Relaxed structures from a DFT study of an O vacancy near the interface of amorphous HfO2 on amorphous In3GaZn2O8

They can include metastable forms and reference structures, such as a clean host or a free molecule. Learned potentials proposed many of the starting structures, and made any amorphous part.

A periodic cell (Ga20Hf80In60O319Zn40, charge +2), relaxed in HSE06:
519
Lattice="11 11 0 -11 11 0 0 0 26.6804" pbc="T T T"
O 7.953 11.957 -0.002
O 4.31 5.759 0.309
In 1.712 9.23 0.271
O 4.321 16.829 0.336
In 1.698 20.281 0.265
O -5.957 11.049 0.542
O 5.024 11.036 0.539
O -7.54 8.323 0.731
O 3.477 8.282 0.708
Ga 0.822 15.082 0.748
Ga 0.831 4.082 0.758
O -0.523 5.377 0.877
In -1.374 12.827 0.948
O -0.494 16.405 0.919
In -1.339 1.814 0.987
O 0.416 7.765 1.118
Zn -5.934 12.908 1.124
Zn 5.049 12.895 1.111
O 0.388 18.811 1.125
O -3.979 5.34 1.438
Zn -4.095 7.428 1.411
Zn 6.89 7.382 1.427
O -3.982 16.298 1.423
O -3.596 9.682 1.467
O 7.409 9.657 1.476
O -2.137 7.376 1.591
O -2.157 18.351 1.586
In -1.398 9.404 1.797
In -1.396 20.394 1.794
O 0.598 2.606 1.926
O 0.688 10.202 1.895
In 1.89 11.931 1.928
O 0.601 13.589 1.904
O 0.692 21.24 1.908
O 1.929 5.07 1.974
In -6.159 9.548 1.976
In 4.847 9.518 1.963
In -9.095 11.965 1.956
O 1.935 16.081 1.952
In 3.658 6.521 2.093
In 3.65 17.558 2.124
In -2.107 5.274 2.346
Zn -3.796 11.406 2.339
Zn 7.2 11.427 2.267
In -2.111 16.26 2.341
Ga 0.74 6.469 2.418
O 3.544 13.148 2.424
Zn 5.924 15.15 2.429
Ga 0.717 17.468 2.394
O -1.775 11.41 2.482
O 9.217 11.404 2.484
O -7.432 13.164 2.467
O -4.547 13.288 2.518
O 6.426 13.301 2.521
Zn -5.053 15.136 2.479
O -1.829 14.202 2.75
O -1.834 3.212 2.789
O 5.366 7.625 2.756
O -5.627 7.651 2.759
O -7.895 10.426 2.942
O 3.103 10.407 2.923
Zn 3.016 14.827 3.223
Zn 3.02 3.832 3.284
O 2.127 7.366 3.274
O 2.096 18.363 3.278
O 4.594 16.055 3.447
O 4.6 5.047 3.451
O 5.761 10.716 3.54
O -5.25 10.714 3.583
O -0.522 16.975 3.647
O -0.506 5.959 3.651
In 1.525 9.255 3.703
In 1.516 20.263 3.687
Zn 4.202 11.853 3.837
O -0.746 9.092 3.894
Zn -6.81 11.853 3.892
O -0.758 20.115 3.891
In 0 3.377 4.016
Zn -3.219 13.436 3.974
Zn 7.739 13.45 3.979
In 0.004 14.323 3.979
O -3.127 16.617 4.224
O 0.663 1.301 4.31
O -3.097 5.635 4.254
O 0.65 12.25 4.299
In -1.079 11.105 4.527
In 9.927 11.152 4.503
In -1.799 18.392 4.625
In -5.242 6.594 4.664
In 5.743 6.587 4.663
In -1.782 7.388 4.667
O 1.852 14.962 4.722
O 1.851 3.998 4.775
O -3.737 8.107 4.876
O 7.253 8.1 4.867
O -3.007 11.672 4.943
O 7.989 11.692 4.95
In -4.405 9.933 5.35
In 6.623 9.951 5.306
O 3.456 12.301 5.503
O -7.544 12.285 5.569
O -1.224 14.631 5.599
O -1.188 3.693 5.665
O 3.819 6.906 5.696
O -9.174 9.325 5.74
O -3.954 14.083 5.682
O 7.075 14.107 5.709
O 3.806 17.92 5.69
O 1.838 9.304 5.759
Ga -2.926 15.64 5.829
Ga -2.903 4.662 5.867
In 2.602 5.256 6.233
In 1.519 12.056 6.238
In 2.621 16.229 6.151
O 4.74 9.7 6.335
In -9.49 12.089 6.266
O -4.684 16.508 6.342
O -4.687 5.53 6.356
O -6.284 9.687 6.386
Ga -7.697 8.471 6.544
Ga 3.343 8.469 6.532
O -0.366 10.985 6.532
O 10.602 11.061 6.512
O -1.118 18.866 6.518
O -1.105 7.871 6.56
Ga 4.258 11.402 6.905
In -3.387 12.416 6.947
Zn -5.504 14.576 6.878
Zn 5.509 14.611 6.9
Zn 0.236 20.183 6.875
Zn 0.296 9.129 6.977
Ga -6.763 11.379 6.993
In 7.634 12.429 6.965
O -3.553 10.352 7.21
O 7.429 10.359 7.197
O -5.44 12.562 7.416
O 5.562 12.582 7.38
O -2.185 16.239 7.441
O 1.004 16.432 7.385
O 3.835 4.253 7.508
O -2.204 5.273 7.498
O 1.018 5.491 7.498
O 3.831 15.304 7.513
In -0.434 14.9 7.613
In -0.423 3.956 7.679
O 2.741 11.274 7.914
O 0.845 13.203 7.895
Ga -1.828 17.959 7.9
O 0.839 2.217 7.957
Ga -1.841 7.004 7.962
O -8.297 11.259 7.979
O -1.91 2.303 8.101
O -1.914 13.279 8.058
Zn -4.636 6.056 8.176
Zn -4.643 17.033 8.154
O 2.825 8.099 8.273
O 2.732 19.101 8.278
In -0.701 11.54 8.562
In 10.327 11.611 8.589
O -3.415 18.506 8.732
O 0.401 20.751 8.746
O -3.449 7.529 8.766
O -4.662 15.075 8.827
O 6.321 15.101 8.829
Zn 1.502 17.622 8.813
O 0.479 9.726 8.874
Zn 1.47 6.702 8.981
In 7.005 9.606 9.041
In -3.956 9.638 9.09
O -0.515 17.975 9.243
O -0.584 6.988 9.316
Zn 2.143 12.923 9.319
Zn -5.545 12.336 9.434
Zn 5.417 12.349 9.382
Zn -8.86 12.902 9.387
In 2.61 9.793 9.521
In 4.303 4.444 9.553
In -8.521 9.767 9.588
O -5.927 10.405 9.558
O 5.031 10.415 9.555
In 4.283 15.506 9.561
O 9.002 10.042 9.734
O -3.68 12.269 9.734
O 7.279 12.306 9.698
In -2.956 14.351 9.729
In -2.987 3.392 9.762
O -0.955 4.212 9.823
O 5.254 6.416 9.789
O -1.956 10.017 9.751
O -0.945 15.229 9.763
O -5.73 6.41 9.863
O -7.013 13.431 9.901
O 3.983 13.485 9.864
Ga -0.61 19.756 10.059
O 2.656 5.638 10.255
Ga -0.492 8.772 10.274
O 2.599 16.794 10.272
O -0.55 12.17 10.511
O -0.566 1.091 10.628
O 1.329 8.002 10.749
O 2.315 11.461 10.73
Ga -1.174 5.877 10.827
O -8.73 11.438 10.82
Ga -1.166 16.887 10.767
O 1.032 19.534 10.932
In -3.962 7.028 10.99
In 6.976 7.008 10.953
In 3.752 7.202 11.075
O 6.612 9.014 11.094
O 1.647 2.948 11.202
O -2.967 5.244 11.229
In -7.153 7.179 11.226
O -4.36 9.032 11.169
In -2.458 11.578 11.245
In 8.454 11.59 11.215
O 1.686 14.012 11.151
O -2.949 16.288 11.161
O -1.781 18.697 11.263
O -1.814 7.64 11.355
O -7.427 9.141 11.477
O 3.583 9.163 11.517
Ga -5.835 10.117 11.489
Ga 5.174 10.133 11.496
In -0.351 14.014 11.536
In -0.388 3.001 11.595
O -2.443 13.707 11.75
O -2.488 2.68 11.777
Zn 0.766 11.352 11.846
In -7.437 12.905 11.938
In 3.553 12.944 11.882
Zn -10.256 11.364 11.983
O 4.045 4.049 12.096
In 2.036 4.772 12.112
O -0.192 9.664 12.121
O 4.065 15.129 12.073
In 2.038 15.827 12.108
O -0.119 5.189 12.224
O -5.585 11.848 12.222
O 5.425 11.899 12.198
O -0.115 16.209 12.162
O 5.367 6.743 12.497
O -5.539 6.732 12.592
In 1.28 8.266 12.823
O 7.924 10.616 12.911
Zn -2.912 15.201 12.888
Zn -2.894 4.159 12.972
O -2.933 10.677 13.004
In 1.213 19.395 12.955
O -0.269 20.997 13.018
In -1.87 8.778 13.107
O -0.125 12.531 13.144
In -1.945 19.727 13.05
Ga 4.984 5.088 13.24
O 2.596 6.585 13.206
O 2.595 17.678 13.176
O -0.152 1.723 13.338
Ga 5.023 16.074 13.292
O 2.67 12.027 13.54
O -8.368 12.032 13.627
O -5.796 9.828 13.686
O 5.231 9.871 13.655
O -4.583 15.101 13.737
O 6.429 15.069 13.84
O -0.318 7.415 13.921
Zn 5.852 8.041 13.925
O 1.311 14.946 13.938
O -0.37 18.385 13.86
O 1.356 3.97 14.004
Zn -5.085 8.041 14.015
O -3.308 18.647 14.041
Hf 6.394 11.438 14.115
O -3.228 7.732 14.163
Hf -4.599 11.375 14.19
Zn 3.391 10.361 14.262
Zn -7.576 10.378 14.384
Zn 9.967 11.285 14.398
O -1.804 15.58 14.43
Hf -0.02 16.52 14.39
O -1.681 4.388 14.503
Hf 0.036 5.507 14.469
O 2.238 8.787 14.647
Zn -1.176 11.801 14.692
Hf 1.254 13.044 14.664
Hf 1.3 2.074 14.771
O -8.791 8.811 14.757
O 4.357 5.297 14.989
O 4.351 16.299 15.023
O -5.705 12.897 15.062
O 5.235 12.935 15.129
O 8.236 11.544 15.189
Hf 3.152 6.972 15.296
O 0.549 11.021 15.381
O -2.871 11.428 15.376
Hf 3.146 18 15.366
Zn -2.692 17.678 15.54
Zn -2.591 6.741 15.621
O 4.894 7.988 15.627
O -10.447 11.234 15.622
O -0.481 13.493 15.643
O -6.089 7.962 15.696
Hf -5.112 14.885 15.72
Hf 5.84 14.884 15.809
O 1.514 16.901 15.829
O 1.513 5.975 15.892
O -5.066 10.739 16.191
O 3.218 10.724 16.236
O 6.023 10.79 16.168
O -8.283 13.385 16.194
O 2.514 13.352 16.239
O -7.813 10.707 16.34
O -3.454 13.78 16.345
O -0.972 16.93 16.271
O -3.926 5.4 16.387
O -0.928 5.879 16.361
O 7.494 13.775 16.394
O -4.006 16.425 16.383
O 0.201 3.172 16.465
Hf -1.751 3.847 16.528
Hf -1.717 14.855 16.46
Hf 1.431 9.804 16.635
Hf -9.579 9.765 16.718
Hf 4.374 12.21 16.85
Hf -6.592 12.251 16.839
O 7.667 7.936 17.008
O -3.35 7.905 17.081
Hf 7.783 11.723 17.118
Hf -5.188 8.949 17.214
Hf 5.828 8.891 17.16
O 2.525 7.896 17.263
O -0.201 8.441 17.296
Hf -3.199 11.921 17.298
O -6.099 14.356 17.349
O 2.525 18.82 17.296
O 4.648 14.42 17.4
O -0.159 19.285 17.363
O 9.48 10.629 17.597
O 0.17 15.122 17.614
Hf 0.671 17.408 17.647
Hf 0.748 6.696 17.71
O -1.549 10.705 17.699
Hf 1.805 3.175 17.81
Hf 2.034 14.325 17.904
O -1.805 1.999 18.041
O -1.702 13.101 18.212
O -2.356 15.643 18.235
O -2.224 4.668 18.252
Hf -3.971 6.105 18.307
O -5.03 12.223 18.345
Hf -1.928 19.76 18.319
O -5.658 7.295 18.45
O 5.334 7.386 18.396
Hf -1.963 8.834 18.365
O 6.085 12.316 18.391
Hf -3.914 16.99 18.355
O -6.473 9.827 18.543
O 4.535 9.915 18.479
O -3.774 9.974 18.537
O 7.237 9.979 18.492
O -9.678 10.628 18.509
O 1.327 10.712 18.451
O 1.86 5.025 18.579
O -7.649 12.954 18.636
O 3.397 12.864 18.677
O 2.206 16.18 18.725
O 0.902 2.05 19.142
O 0.943 13.145 19.133
O 6.422 15.423 19.137
Hf -0.525 0.563 19.197
Hf -0.486 11.592 19.217
O -0.311 6.201 19.443
Hf -7.394 8.151 19.443
Hf 3.657 8.152 19.401
Hf -5.747 13.995 19.434
Hf -0.934 14.693 19.448
O -4.998 15.828 19.401
Hf -2.636 3.147 19.509
O -2.738 7.182 19.506
Hf 5.15 13.911 19.498
O -0.302 16.897 19.504
O -2.656 18.181 19.482
O 1.576 7.766 19.674
O 1.531 18.744 19.779
O -0.96 9.478 19.993
Hf 5.912 10.633 20.001
Hf -5.106 10.696 20.043
O -0.974 20.497 19.956
Hf -8.521 11.734 20.076
Hf 2.507 11.672 20.095
O 3.606 6.45 20.497
O -4.163 13.432 20.503
O -1.345 1.888 20.587
Hf 1.468 5.731 20.598
Hf 1.52 16.797 20.646
O 2.745 9.732 20.743
O -6.499 12.043 20.7
O 4.586 12.069 20.703
O -1.14 12.945 20.689
O 6.869 13.537 20.717
O -2.26 15.506 20.749
O 3.641 17.534 20.663
O -8.297 9.76 20.755
O -2.304 4.464 20.911
O -5.957 9.033 20.936
O 5.063 8.989 20.884
Hf -1.637 6.321 21.018
O -10.411 11.236 20.979
O 0.659 11.191 20.989
O 0.505 15.001 21.035
O -6.705 14.679 21.13
O 0.495 4.084 21.157
Hf 0.73 9.075 21.189
O 4.359 14.748 21.166
Hf -1.707 17.362 21.153
Hf 0.693 20.126 21.195
O -3.649 10.613 21.348
O 7.315 10.631 21.36
O 2.33 12.94 21.708
O -8.735 12.955 21.713
O 0.125 6.996 21.863
O 0.094 18.008 21.877
Hf 0.263 2.285 21.951
Hf -3.536 14.503 21.985
O -2.797 7.581 22.14
Hf 0.332 13.159 22.082
O -2.973 18.629 22.09
Hf 4.381 5.5 22.157
Hf 4.318 16.578 22.335
Hf -3.588 3.68 22.356
O -4.666 5.382 22.402
O -4.597 16.223 22.385
O 2.288 5.721 22.489
Hf -7.139 9.212 22.621
Hf 3.912 9.154 22.621
Hf -2.73 9.526 22.634
Hf -6.871 13.18 22.646
O 2.212 16.664 22.551
Hf 8.195 9.536 22.676
Hf 4.145 13.167 22.694
O 1.979 8.586 22.817
O -0.714 9.434 22.787
O 1.933 19.604 22.828
O -0.799 20.413 22.778
O -6.801 11.092 23.135
O 4.236 11.06 23.112
O -2.144 16.394 23.078
O -2.307 5.249 23.22
O 4.785 7.372 23.229
O -4.818 13.372 23.246
O -6.285 7.444 23.311
O -2.113 13.643 23.255
O -2.124 2.602 23.353
O 6.157 13.423 23.393
O 4.021 4.083 23.594
O 0.621 0.652 23.729
O 0.613 11.702 23.715
O 3.994 15.058 23.661
O 0.401 3.22 23.795
Hf 1.341 6.881 23.802
O 0.42 14.264 23.811
Hf -3.749 17.588 23.798
Hf 1.316 17.912 23.841
Hf -3.737 6.672 23.85
O -3.72 8.713 24.217
O -2.357 10.932 24.214
O 7.261 8.646 24.263
O 8.608 10.909 24.269
Hf -1.295 15.229 24.544
Hf -1.242 4.17 24.605
Hf -3.461 12.712 24.65
O 3.207 12.818 24.564
O -7.779 12.884 24.579
Hf -0.473 10.271 24.691
Hf -0.479 21.264 24.673
O 3.769 9.208 24.83
Hf 7.547 12.678 24.766
O -0.113 5.93 24.862
O -7.291 9.269 24.875
O -4.858 11.212 24.941
O -0.079 16.927 24.912
O -5.275 5.836 24.994
O 5.749 5.812 24.999
O 2.79 6.318 25.031
O 6.141 11.188 24.968
O 2.793 17.334 25.039
Hf 1.17 1.882 25.242
O 0.593 8.517 25.238
O 0.584 19.52 25.244
Hf 4.127 11.119 25.281
Hf -6.863 11.174 25.288
Hf 1.166 12.924 25.26
O -2.969 3.52 25.533
O -2.641 6.376 25.545
O -2.975 14.518 25.465
O -2.594 17.256 25.483
Hf 3.832 4.322 25.572
Hf 4.478 7.378 25.588
Hf -6.544 7.45 25.61
Hf 3.843 15.385 25.637
Hf -3.692 9.924 26.072
Hf 7.296 9.86 26.086
O -0.156 0.555 26.2
O -0.4 3.087 26.218
O -1.691 9.183 26.219
O -0.145 11.598 26.188
O -0.414 14.144 26.204
O -1.712 20.143 26.226
O 2.134 3.54 26.257
Zn -4.238 4.741 26.307
O 2.161 14.526 26.279
Zn -4.266 15.676 26.305
Hf -0.97 7.128 26.364
O -5.75 14.181 26.384
O 5.251 14.241 26.448
Hf -0.989 18.116 26.37
O -4.946 8.323 26.518
O -8.622 11.341 26.521
O 2.374 11.283 26.502
O 6.037 8.29 26.555
O -3.032 11.971 26.601
